Relaxed point defects in Nd3Si5Mn (P-62m)

Each is one defect in a periodic cell, named by the atoms that it adds and removes. Nearby atoms may have rearranged, and its site needn't be the most stable one. Unless it was free, the lattice is the bulk crystal's, which may come from another functional.

One Mn vacancy (Mn5Nd18Si30, net moment 14 μB), relaxed in r2SCAN:
53
Lattice="3.555 -6.1574 8.5109 -7.11 0 8.5109 -3.555 -6.1574 -8.5109" pbc="T T T"
Nd -2.362 -8.224 -4.254
Nd -5.942 -6.157 -4.254
Nd -2.362 -4.09 -4.254
Si -1.171 -10.287 -2.14
Si -4.724 -8.182 -2.124
Si -8.324 -6.157 -2.14
Mn -3.555 -6.157 -2.068
Si -1.218 -6.157 -2.124
Si -4.724 -4.133 -2.124
Si -1.171 -2.028 -2.14
Nd -2.337 -8.268 0.015
Nd -5.992 -6.157 0.015
Nd -2.337 -4.047 0.015
Si -3.527 -10.269 2.128
Si -1.14 -10.341 2.129
Si -7.13 -8.189 2.128
Si -4.727 -8.188 2.129
Si -0.008 -8.237 2.128
Si -8.386 -6.157 2.129
Mn -3.555 -6.157 2.124
Si -1.21 -6.157 2.129
Si -7.13 -4.126 2.128
Si -4.727 -4.127 2.129
Si -0.008 -4.077 2.128
Si -3.527 -2.046 2.128
Si -1.14 -1.974 2.129
Nd -5.898 -10.215 4.245
Nd -2.34 -8.262 4.245
Nd -5.985 -6.157 4.245
Nd 1.13 -6.157 4.245
Nd -2.34 -4.053 4.245
Nd -5.898 -2.1 4.245
Si -3.554 -10.264 6.384
Si -7.112 -8.21 6.384
Si -4.727 -8.187 6.396
Si 0.001 -8.212 6.384
Mn -3.555 -6.157 6.377
Si -1.211 -6.157 6.396
Si -7.112 -4.105 6.384
Si -4.727 -4.128 6.396
Si 0.001 -4.103 6.384
Si -3.554 -2.051 6.384
Nd -5.916 -10.247 8.507
Nd -2.348 -8.249 8.524
Nd -5.97 -6.157 8.524
Nd 1.167 -6.157 8.507
Nd -2.348 -4.066 8.524
Nd -5.916 -2.068 8.507
Si -4.729 -8.191 10.641
Mn -3.555 -6.157 10.649
Si -1.207 -6.157 10.641
Si -4.729 -4.124 10.641
Mn -3.555 -6.157 14.836
